Monoclinic LaRhGa from first principles

LaRhGa was derived from LaCuGa (C2/m; itself a constructed crystal) by replacing Cu by Rh.

Method
We optimised the atoms and lattice with plane-wave r2SCAN, keeping the symmetry. For comparison we relaxed it with PBEsol.

Computing times, on virtual CPUs of a shared AMD EPYC server
Method | k-points | One run
r2SCAN | 10×10×7 | 98 s on 1 CPU
PBEsol | 10×10×7 | 63 s on 1 CPU
r2SCAN+rVV10 | 10×10×7 | 76 s on 1 CPU
HSE06 | 8×8×6 | 67 s on 6 CPUs
One run is the wall time to compute the 6-atom cell from scratch, at fixed geometry with those k-points, plus any analysis of its bands, orbitals and charges, which differs between methods.

The plasma energy is the unscreened one, from the bands' slopes on the Fermi surface, which was sampled on a fine grid of its own, and not on the k-mesh. It is not the plasmon's energy, which is shifted by transitions between bands. Among metals that have been measured, Drude fits to optical data mostly come within 10% of such values for simple and noble metals. They are up to about 40% lower for transition metals and their compounds, and lower still for strongly correlated ones. The mean over directions is a root mean square. The product ρλ of resistivity and mean free path follows from the Fermi surface alone, which was sampled on a fine grid of its own, and not on the k-mesh. It assumes one mean free path λ for all electrons, and gives neither ρ nor λ by itself. The smaller it is, the less resistivity a thin film's or wire's surfaces add. As a guide to real films it is rough: among metals that have been measured, fits to resistivity against thickness match it for some, and are larger for most, at times tenfold. The mean over directions is a harmonic one.

Structure
The crystal is monoclinic (C2/m). Its primitive cell in POSCAR format:
LaRhGa
1.0
5.1088 -2.1022 0.399
5.1088 2.1022 0.399
-4.6013 0 5.636
Rh Ga La
2 2 2
Direct
0.3364 0.3364 0.3009
0.6636 0.6636 0.6991
0.3085 0.3085 0.9159
0.6915 0.6915 0.0841
0.0632 0.0632 0.3068
0.9368 0.9368 0.6932

Properties
Method | Formation energy (eV/atom) | Volume per atom (Å³) | Drude plasma energy (mean over directions), in eV | Resistivity times mean free path, ρλ (mean over directions), in 10⁻¹⁶ Ω m²
r2SCAN | −0.817 | 21.46 | 3.98 | 15.6
PBEsol | −0.747 | 20.66 | 4.04 | 14.2

It has no band gap in r2SCAN. It has none in HSE06 either.

Stability
At 0 K, PBEsol finds it unstable against strain.